Relaxed surfaces of AgScP2Se6 (P-31c)

Miller indices refer to the conventional cell with roughly a = 6.4 Å, c = 13.2 Å. A slab's termination, or an adsorbate's site, needn't be the most stable one. Unless it was free, the lattice is the bulk crystal's, which may come from another functional.

A (0001) slab (2 Ag, 4 P, 2 Sc and 12 Se atoms), relaxed in r2SCAN+rVV10:
20
Lattice="6.4649 0 0 -3.2324 5.5987 0 0 0 25.116" pbc="T T F"
Se 0.927 1.85 7.43
Se -2.094 3.871 7.43
Se 1.167 5.477 7.43
P 0 3.732 8.063
Sc 0 0 9.186
Ag 3.232 1.866 9.184
P 0 3.732 10.297
Se -0.931 1.853 10.937
Se 2.093 3.865 10.937
Se -1.162 5.479 10.937
Se 4.394 0.12 14.179
Se 1.139 1.733 14.179
Se 4.164 3.745 14.179
P 3.232 1.866 14.82
Sc 0 0 15.93
Ag 0 3.732 15.932
P 3.232 1.866 17.053
Se 2.065 0.122 17.686
Se 5.326 1.727 17.686
Se 2.306 3.749 17.686
